Relaxed structures from a DFT study of Se on Si's site at the stacking fault on (110) in WSi2 (I4/mmm)

They can include metastable forms and reference structures, such as a clean host or a free molecule. Learned potentials proposed many of the starting structures, and made any amorphous part.

A guest at one site (SeSi87W44), relaxed in r2SCAN:
132
Lattice="9.0289 0 0 4.4602 7.8503 0 -2.2572 0 24.9182" pbc="T T T"
Si 1.115 0.647 1.164
Si 5.63 0.647 1.163
W 3.374 1.961 1.166
W 7.888 1.961 1.166
Si 5.632 3.275 1.163
Si 10.146 3.275 1.164
Si 3.345 4.572 1.163
Si 7.86 4.572 1.164
W 5.603 5.886 1.166
W 10.118 5.886 1.166
Si 7.862 7.2 1.163
Si 12.376 7.2 1.164
Si 2.261 1.312 3.429
Si 6.776 1.312 3.428
Si 4.487 2.608 3.429
Si 9.002 2.608 3.429
W 2.232 3.922 3.434
W 6.746 3.922 3.435
Si 4.49 5.237 3.428
Si 9.006 5.237 3.428
Si 6.717 6.533 3.428
Si 11.232 6.532 3.428
W 4.462 7.848 3.434
W 8.977 7.848 3.433
Si 1.113 0.644 5.693
Si 5.63 0.645 5.686
W 3.374 1.961 5.706
W 7.891 1.959 5.707
Si 5.636 3.274 5.693
Si 10.151 3.276 5.694
Si 3.343 4.567 5.694
Si 7.857 4.568 5.691
W 5.602 5.884 5.703
W 10.121 5.883 5.705
Si 7.865 7.201 5.688
Si 12.381 7.2 5.692
Si 6.713 6.529 7.94
W 0.003 -0.001 7.98
Si 2.262 1.313 7.959
Si 6.777 1.311 7.964
Si 4.49 2.609 7.965
Si 9.002 2.61 7.965
W 2.23 3.926 7.981
W 6.747 3.918 7.972
Si 4.492 5.234 7.963
Si 9.005 5.229 7.956
Si 11.234 6.536 7.961
W 8.984 7.843 7.954
Si 7.84 7.158 10.12
Si 1.135 0.643 10.216
Si 5.654 0.645 10.218
W 3.38 1.969 10.215
W 7.891 1.966 10.241
Si 1.086 3.286 10.226
Si 5.609 3.284 10.227
Si 3.376 4.576 10.216
Si 7.881 4.566 10.23
W 5.611 5.889 10.23
W 10.106 5.894 10.227
Si 3.318 7.21 10.231
Se 3.385 0.66 12.473
Si 7.907 0.662 12.476
W 1.131 1.957 12.477
W 5.628 1.973 12.475
Si 7.845 3.292 12.473
Si 3.342 3.353 12.463
Si 5.635 4.57 12.474
Si 10.128 4.571 12.47
W 3.339 5.895 12.473
W 7.853 5.891 12.485
Si 5.522 7.177 12.49
Si 10.159 7.165 12.474
W 6.762 0.008 14.732
Si 6.744 2.62 14.748
W 4.485 3.924 14.733
W 8.997 3.923 14.724
Si 2.226 5.239 14.747
Si -0.004 1.31 14.753
Si 4.529 1.33 14.842
Si 2.221 2.624 14.759
Si 6.739 5.237 14.752
Si 4.452 6.54 14.76
Si 8.972 6.534 14.752
W 6.7 7.846 14.777
Si 3.365 0.647 17.041
Si -1.149 0.65 17.025
W 1.112 1.966 17.008
W 5.634 1.969 17.021
Si 3.374 3.283 17.026
Si 7.891 3.282 17.021
Si 1.08 4.573 17.023
Si 5.597 4.575 17.023
W 3.339 5.888 17.005
W 7.86 5.887 17.008
Si 5.6 7.202 17.027
Si 10.12 7.205 17.023
W 2.255 0.001 19.281
W 6.771 0.002 19.282
Si 0.001 1.317 19.288
Si 4.517 1.317 19.292
Si 2.227 2.612 19.288
Si 6.746 2.614 19.296
W 4.487 3.928 19.281
W 9.002 3.927 19.281
Si 2.23 5.241 19.288
Si 6.747 5.241 19.287
Si 4.456 6.536 19.289
Si 8.973 6.537 19.288
W 1.115 1.963 21.55
W 7.859 5.889 21.55
Si -1.143 0.649 21.553
Si 3.371 0.649 21.555
W 5.63 1.964 21.551
Si 3.373 3.278 21.554
Si 7.889 3.278 21.555
Si 1.087 4.574 21.553
Si 5.601 4.575 21.553
W 3.345 5.888 21.55
Si 5.603 7.202 21.554
Si 10.118 7.203 21.554
W 2.258 0 23.817
W 6.772 0 23.817
Si 0.002 1.314 23.818
Si 4.516 1.314 23.818
Si 2.229 2.61 23.817
Si 6.744 2.611 23.818
W 4.488 3.925 23.817
W 9.002 3.925 23.817
Si 2.232 5.239 23.818
Si 6.747 5.239 23.818
Si 4.459 6.536 23.817
Si 8.974 6.536 23.817

A guest at one site (SeSi87W44), relaxed in r2SCAN:
132
Lattice="9.0289 0 0 4.4602 7.8503 0 -2.2572 0 24.9182" pbc="T T T"
Si 1.112 0.647 1.158
Si 5.628 0.648 1.159
W 3.371 1.962 1.165
W 7.887 1.962 1.164
Si 5.631 3.277 1.156
Si 10.144 3.277 1.16
Si 3.343 4.573 1.159
Si 7.861 4.574 1.151
W 5.603 5.887 1.164
W 10.117 5.888 1.166
Si 7.861 7.201 1.16
Si 12.374 7.201 1.159
W 4.511 0 3.439
Si 2.254 1.311 3.424
Si 6.773 1.312 3.425
Si 4.481 2.607 3.417
Si 8.999 2.609 3.426
W 2.228 3.921 3.438
W 6.748 3.927 3.425
Si 4.486 5.24 3.425
Si 9.003 5.239 3.429
Si 6.715 6.535 3.425
Si 11.227 6.533 3.429
W 4.455 7.847 3.435
Si 5.656 3.292 5.615
Si 1.106 0.643 5.688
Si 5.63 0.635 5.69
W 3.365 1.958 5.701
W 7.879 1.961 5.713
Si 10.14 3.273 5.695
Si 3.335 4.58 5.69
Si 7.857 4.572 5.706
W 5.599 5.881 5.71
W 10.114 5.884 5.708
Si 7.854 7.198 5.694
Si 12.375 7.201 5.693
W -0.001 0.001 7.982
Si 2.186 1.269 7.978
Si 6.831 1.262 7.983
Se 4.494 2.618 7.973
Si 8.991 2.63 7.979
W 2.221 3.93 7.99
W 6.75 3.925 7.983
Si 8.991 5.231 7.977
Si 4.472 5.316 7.977
Si 6.728 6.52 7.977
Si 11.218 6.532 7.976
W 8.973 7.837 7.981
W 3.37 1.96 10.22
W 7.879 1.964 10.246
Si 7.886 4.577 10.24
W 5.602 5.883 10.233
W 10.115 5.887 10.236
Si 7.828 7.197 10.248
Si 1.139 0.641 10.256
Si 5.657 0.646 10.257
Si 1.077 3.279 10.25
Si 5.64 3.299 10.338
Si 3.369 4.579 10.252
Si 3.317 7.205 10.252
Si 7.917 0.645 12.486
Si 3.399 0.65 12.478
W 1.121 1.96 12.474
W 5.63 1.962 12.495
Si 3.354 3.272 12.477
Si 7.863 3.285 12.484
Si 5.627 4.586 12.507
Si 10.146 4.571 12.479
W 3.348 5.886 12.478
W 7.859 5.89 12.48
Si 5.582 7.203 12.483
Si 10.092 7.203 12.48
W 2.259 0.002 14.734
W 6.775 0 14.732
Si 0.005 1.314 14.743
Si 4.516 1.313 14.748
Si 2.23 2.614 14.743
Si 6.746 2.615 14.746
W 4.489 3.928 14.737
W 9.006 3.927 14.731
Si 2.234 5.238 14.743
Si 6.751 5.24 14.749
Si 4.46 6.54 14.744
Si 8.974 6.54 14.743
Si -1.145 0.648 17.012
Si 3.369 0.647 17.013
W 1.116 1.964 17.002
W 5.631 1.964 17.003
Si 3.377 3.28 17.014
Si 7.893 3.28 17.013
Si 1.085 4.573 17.012
Si 5.599 4.573 17.013
W 3.347 5.889 17.003
W 7.862 5.889 17.002
Si 5.608 7.205 17.012
Si 10.123 7.205 17.012
W 2.258 0.001 19.275
W 6.773 0.001 19.275
Si 0.003 1.316 19.278
Si 4.518 1.316 19.279
Si 2.229 2.611 19.279
Si 6.744 2.611 19.279
W 4.488 3.926 19.275
W 9.003 3.926 19.275
Si 2.233 5.241 19.278
Si 6.748 5.241 19.278
Si 4.459 6.536 19.278
Si 8.974 6.537 19.279
Si -1.143 0.649 21.545
Si 3.372 0.649 21.545
W 1.115 1.963 21.544
W 5.63 1.963 21.544
Si 3.374 3.277 21.545
Si 7.888 3.278 21.545
Si 1.087 4.574 21.545
Si 5.602 4.574 21.545
W 3.346 5.888 21.544
W 7.86 5.888 21.544
Si 5.604 7.203 21.545
Si 10.118 7.203 21.545
W 2.257 0 23.814
W 6.771 0 23.813
Si 0.001 1.314 23.811
Si 4.516 1.314 23.811
Si 2.229 2.611 23.81
Si 6.744 2.611 23.811
W 4.487 3.925 23.812
W 9.002 3.925 23.814
Si 2.231 5.239 23.811
Si 6.747 5.24 23.81
Si 4.459 6.536 23.811
Si 8.973 6.536 23.811

A guest at one site (SeSi87W44), relaxed in r2SCAN:
132
Lattice="9.0289 0 0 4.4602 7.8503 0 -2.2572 0 24.9182" pbc="T T T"
Si 1.111 0.646 1.148
Si 5.629 0.649 1.155
W 3.378 1.966 1.155
W 7.887 1.96 1.167
Si 5.632 3.278 1.16
Si 10.145 3.279 1.155
Si 3.345 4.574 1.155
Si 7.857 4.573 1.158
W 5.6 5.889 1.167
W 10.115 5.886 1.166
Si 7.863 7.201 1.154
Si 12.372 7.2 1.154
Si 2.285 1.329 3.35
W 4.511 0.003 3.438
Si 6.768 1.312 3.427
Si 4.49 2.612 3.435
Si 8.995 2.621 3.421
W 2.23 3.92 3.438
W 6.744 3.924 3.44
Si 4.485 5.236 3.427
Si 9.003 5.239 3.426
Si 6.723 6.525 3.42
Si 11.228 6.534 3.421
W 4.458 7.849 3.436
Se 1.122 0.652 5.702
Si 5.618 0.667 5.705
W 3.379 1.966 5.712
W 7.881 1.964 5.711
Si 5.622 3.271 5.705
Si 10.135 3.359 5.707
Si 3.356 4.554 5.706
Si 7.845 4.565 5.706
W 5.602 5.883 5.712
W 10.119 5.889 5.713
Si 7.927 7.153 5.706
Si 12.306 7.161 5.706
W 4.509 -0.001 7.982
Si 6.767 1.308 7.988
Si 4.489 2.614 7.979
Si 8.996 2.622 7.994
W 2.229 3.919 7.984
W 6.743 3.924 7.983
Si 4.483 5.232 7.988
Si 9.002 5.236 7.989
Si 6.725 6.528 7.993
Si 11.227 6.535 7.994
W 4.454 7.845 7.994
Si 2.282 1.323 8.062
W 7.886 1.96 10.237
Si 5.605 3.278 10.247
W 5.601 5.889 10.235
W 10.113 5.886 10.241
Si 1.135 0.643 10.262
Si 5.652 0.645 10.252
W 3.378 1.966 10.252
Si 1.089 3.28 10.254
Si 3.369 4.571 10.253
Si 7.881 4.569 10.251
Si 3.314 7.203 10.253
Si 7.836 7.202 10.252
Si 3.398 0.645 12.483
Si 7.912 0.648 12.479
W 1.114 1.964 12.48
W 5.63 1.962 12.479
Si 3.346 3.282 12.484
Si 7.86 3.277 12.477
Si 5.628 4.572 12.477
Si 10.142 4.573 12.481
W 3.345 5.889 12.478
W 7.857 5.887 12.479
Si 5.577 7.202 12.481
Si 10.09 7.204 12.479
W 2.258 0 14.731
W 6.772 0 14.731
Si 0.002 1.313 14.74
Si 4.517 1.313 14.74
Si 2.228 2.613 14.741
Si 6.742 2.614 14.74
W 4.488 3.926 14.731
W 9.002 3.926 14.731
Si 2.232 5.238 14.741
Si 6.747 5.237 14.74
Si 4.458 6.539 14.741
Si 8.973 6.538 14.74
Si -1.146 0.647 17.008
Si 3.368 0.647 17.009
W 1.115 1.963 17
W 5.63 1.963 17
Si 3.377 3.279 17.009
Si 7.891 3.279 17.008
Si 1.084 4.572 17.008
Si 5.598 4.572 17.009
W 3.345 5.888 17.001
W 7.86 5.888 17
Si 5.607 7.204 17.009
Si 10.121 7.204 17.008
W 2.258 0.001 19.273
W 6.772 0.001 19.273
Si 0.003 1.316 19.274
Si 4.517 1.316 19.275
Si 2.228 2.611 19.275
Si 6.743 2.611 19.275
W 4.488 3.926 19.273
W 9.002 3.926 19.273
Si 2.233 5.241 19.275
Si 6.747 5.241 19.275
Si 4.458 6.536 19.275
Si 8.973 6.536 19.275
Si -1.143 0.649 21.541
Si 3.372 0.649 21.541
W 1.116 1.964 21.542
W 5.63 1.963 21.544
Si 3.375 3.278 21.54
Si 7.888 3.278 21.542
Si 1.087 4.575 21.542
Si 5.602 4.574 21.542
W 3.346 5.889 21.544
W 7.86 5.888 21.543
Si 5.604 7.203 21.542
Si 10.118 7.203 21.541
W 2.259 0.001 23.812
W 6.772 0 23.814
Si 0.003 1.315 23.806
Si 4.516 1.315 23.809
Si 2.232 2.613 23.801
Si 6.744 2.611 23.808
W 4.489 3.926 23.815
W 9.003 3.926 23.812
Si 2.232 5.24 23.809
Si 6.746 5.24 23.808
Si 4.46 6.537 23.808
Si 8.973 6.536 23.807

A guest at one site (SeSi87W44), relaxed in r2SCAN:
132
Lattice="9.0289 0 0 4.4602 7.8503 0 -2.2572 0 24.9182" pbc="T T T"
Se 1.124 0.654 1.166
Si 5.621 0.669 1.167
W 3.378 1.966 1.168
W 7.882 1.964 1.168
Si 5.619 3.27 1.167
Si 10.131 3.357 1.167
Si 3.359 4.556 1.167
Si 7.847 4.567 1.167
W 5.602 5.883 1.167
W 10.118 5.888 1.168
Si 7.924 7.15 1.167
Si 12.303 7.16 1.166
W 4.509 0.002 3.439
Si 6.768 1.312 3.447
Si 4.489 2.612 3.437
W 2.229 3.92 3.439
W 6.742 3.924 3.438
Si 4.484 5.236 3.447
Si 9.002 5.239 3.449
W 4.456 7.848 3.445
Si 2.284 1.329 3.523
Si 8.994 2.621 3.454
Si 6.722 6.525 3.454
Si 11.227 6.534 3.453
Si 1.107 0.644 5.725
Si 5.626 0.646 5.717
W 3.377 1.965 5.725
W 7.886 1.96 5.713
Si 5.635 3.279 5.713
Si 10.147 3.28 5.718
Si 3.341 4.572 5.717
Si 7.854 4.57 5.715
W 5.6 5.889 5.713
W 10.114 5.886 5.715
Si 7.865 7.202 5.718
Si 12.374 7.201 5.719
W 0 0 7.985
W 4.516 0.001 7.987
Si 2.261 1.313 7.987
Si 6.774 1.313 7.984
Si 4.489 2.615 7.991
Si 9.001 2.613 7.984
W 2.232 3.926 7.987
W 6.746 3.926 7.984
Si 4.49 5.237 7.984
Si 9.004 5.237 7.985
Si 6.716 6.539 7.984
Si 11.229 6.538 7.985
Si 1.141 0.647 10.248
Si 5.656 0.647 10.246
W 3.374 1.963 10.241
W 7.888 1.963 10.239
Si 1.091 3.279 10.247
Si 5.607 3.28 10.248
Si 3.372 4.572 10.246
Si 7.886 4.572 10.246
W 5.604 5.888 10.239
W 10.118 5.888 10.24
Si 3.32 7.204 10.246
Si 7.836 7.204 10.247
Si 3.398 0.647 12.473
Si 7.913 0.647 12.473
W 1.115 1.963 12.476
W 5.63 1.963 12.476
Si 3.347 3.28 12.473
Si 7.861 3.279 12.472
Si 5.628 4.573 12.473
Si 10.143 4.572 12.473
W 3.345 5.888 12.476
W 7.859 5.888 12.476
Si 5.577 7.204 12.473
Si 10.091 7.205 12.472
W 2.258 0.001 14.728
W 6.772 0 14.728
Si 0.002 1.313 14.734
Si 4.517 1.313 14.734
Si 2.228 2.614 14.734
Si 6.743 2.614 14.734
W 4.488 3.926 14.728
W 9.003 3.926 14.728
Si 2.233 5.238 14.734
Si 6.747 5.238 14.734
Si 4.458 6.539 14.734
Si 8.973 6.539 14.734
Si -1.146 0.647 17.001
Si 3.369 0.647 17.002
W 1.116 1.963 16.997
W 5.63 1.963 16.998
Si 3.378 3.28 17.001
Si 7.891 3.279 17.002
Si 1.084 4.572 17.002
Si 5.599 4.572 17.003
W 3.346 5.888 16.998
W 7.86 5.888 16.998
Si 5.607 7.204 17.002
Si 10.121 7.204 17.002
W 2.258 0.001 19.271
W 6.771 0 19.272
Si 0.003 1.316 19.266
Si 4.517 1.316 19.269
Si 2.231 2.612 19.262
Si 6.743 2.61 19.269
W 4.488 3.926 19.273
W 9.003 3.926 19.271
Si 2.233 5.24 19.269
Si 6.747 5.24 19.268
Si 4.458 6.536 19.269
Si 8.972 6.535 19.268
Si -1.147 0.646 21.527
Si 3.371 0.648 21.535
W 1.119 1.965 21.533
W 5.628 1.96 21.545
Si 3.374 3.277 21.539
Si 7.887 3.279 21.534
Si 1.087 4.574 21.535
Si 5.599 4.572 21.538
W 3.343 5.888 21.545
W 7.856 5.886 21.543
Si 5.604 7.2 21.534
Si 10.114 7.2 21.534
Si 0.026 1.328 23.729
W 2.252 0.002 23.816
Si 4.509 1.311 23.806
Si 2.232 2.613 23.815
Si 6.737 2.621 23.798
W 4.485 3.924 23.816
W 9 3.919 23.816
Si 2.225 5.235 23.806
Si 6.744 5.238 23.804
Si 4.465 6.525 23.798
Si 8.971 6.534 23.799
W 11.227 7.847 23.81

A guest at one site (SeSi87W44), relaxed in r2SCAN:
132
Lattice="9.0289 0 0 4.4602 7.8503 0 -2.2572 0 24.9182" pbc="T T T"
Si 1.112 0.647 1.183
Si 5.635 0.638 1.184
W 3.369 1.961 1.173
W 7.882 1.964 1.167
Si 10.139 3.274 1.177
Si 3.338 4.584 1.184
Si 7.862 4.575 1.167
W 5.601 5.882 1.168
W 10.115 5.886 1.167
Si 7.855 7.198 1.177
Si 12.374 7.201 1.179
Si 5.656 3.291 1.254
W 4.512 0 3.439
Si 2.255 1.312 3.449
Si 6.775 1.313 3.449
Si 9 2.61 3.448
W 2.229 3.923 3.439
Si 4.488 5.242 3.449
Si 9.005 5.24 3.444
Si 6.715 6.536 3.448
Si 11.228 6.534 3.445
W 4.457 7.849 3.441
Si 4.481 2.608 3.456
W 6.749 3.928 3.451
Si 1.11 0.646 5.715
Si 5.626 0.647 5.713
W 3.372 1.963 5.715
W 7.888 1.963 5.716
Si 5.635 3.279 5.716
Si 10.148 3.279 5.713
Si 3.341 4.572 5.713
Si 7.859 4.573 5.721
W 5.604 5.889 5.716
W 10.118 5.889 5.714
Si 7.865 7.204 5.713
Si 12.378 7.204 5.714
W 0 0 7.986
W 4.515 0.001 7.985
Si 2.26 1.312 7.982
Si 6.774 1.313 7.982
Si 4.486 2.613 7.983
Si 9.001 2.613 7.982
W 2.231 3.925 7.985
W 6.745 3.926 7.987
Si 4.49 5.238 7.982
Si 9.006 5.238 7.983
Si 6.716 6.539 7.982
Si 11.231 6.539 7.981
Si 1.141 0.647 10.244
Si 5.656 0.647 10.244
W 3.373 1.963 10.238
W 7.888 1.963 10.239
Si 1.09 3.279 10.243
Si 5.605 3.279 10.244
Si 3.371 4.572 10.244
Si 7.886 4.572 10.244
W 5.603 5.888 10.239
W 10.118 5.888 10.238
Si 3.32 7.204 10.243
Si 7.835 7.204 10.243
Si 3.398 0.647 12.47
Si 7.912 0.647 12.47
W 1.115 1.963 12.475
W 5.629 1.963 12.474
Si 3.347 3.279 12.468
Si 7.861 3.279 12.469
Si 5.628 4.572 12.469
Si 10.143 4.572 12.47
W 3.345 5.888 12.474
W 7.86 5.888 12.474
Si 5.577 7.204 12.469
Si 10.091 7.204 12.469
W 2.258 0.001 14.728
W 6.772 0 14.727
Si 0.002 1.312 14.731
Si 4.517 1.313 14.731
Si 2.228 2.613 14.73
Si 6.743 2.613 14.731
W 4.489 3.926 14.726
W 9.003 3.925 14.728
Si 2.233 5.238 14.731
Si 6.748 5.238 14.73
Si 4.459 6.539 14.731
Si 8.973 6.539 14.731
Si -1.147 0.646 16.998
Si 3.368 0.647 17
W 1.115 1.962 16.998
W 5.63 1.963 16.997
Si 3.378 3.279 16.996
Si 7.891 3.279 17
Si 1.084 4.572 16.999
Si 5.601 4.573 16.992
W 3.346 5.888 16.997
W 7.861 5.888 16.999
Si 5.607 7.204 17
Si 10.121 7.204 16.999
W 2.255 0 19.274
Si -0.002 1.312 19.263
Si 4.518 1.313 19.264
Si 2.224 2.608 19.257
Si 6.743 2.61 19.265
W 4.492 3.928 19.262
W 9.001 3.923 19.274
Si 2.231 5.242 19.264
Si 6.747 5.24 19.269
Si 4.458 6.536 19.265
Si 8.971 6.534 19.268
W 11.229 7.848 19.272
Si -1.146 0.647 21.53
Si 3.378 0.638 21.529
W 1.111 1.96 21.54
W 5.624 1.964 21.545
Si 3.398 3.291 21.459
Si 7.882 3.274 21.536
Si 1.081 4.584 21.529
Si 5.605 4.576 21.546
W 3.344 5.882 21.546
W 7.857 5.887 21.546
Si 5.598 7.198 21.536
Si 10.116 7.201 21.534
W 6.772 0 23.816
Si -0.071 1.272 23.816
Si 4.579 1.263 23.816
Se 2.238 2.616 23.815
Si 6.735 2.632 23.815
W 4.493 3.929 23.816
W 8.997 3.927 23.816
Si 6.734 5.233 23.816
Si 2.217 5.32 23.816
Si 4.473 6.519 23.815
Si 8.962 6.53 23.815
W 6.716 7.846 23.815
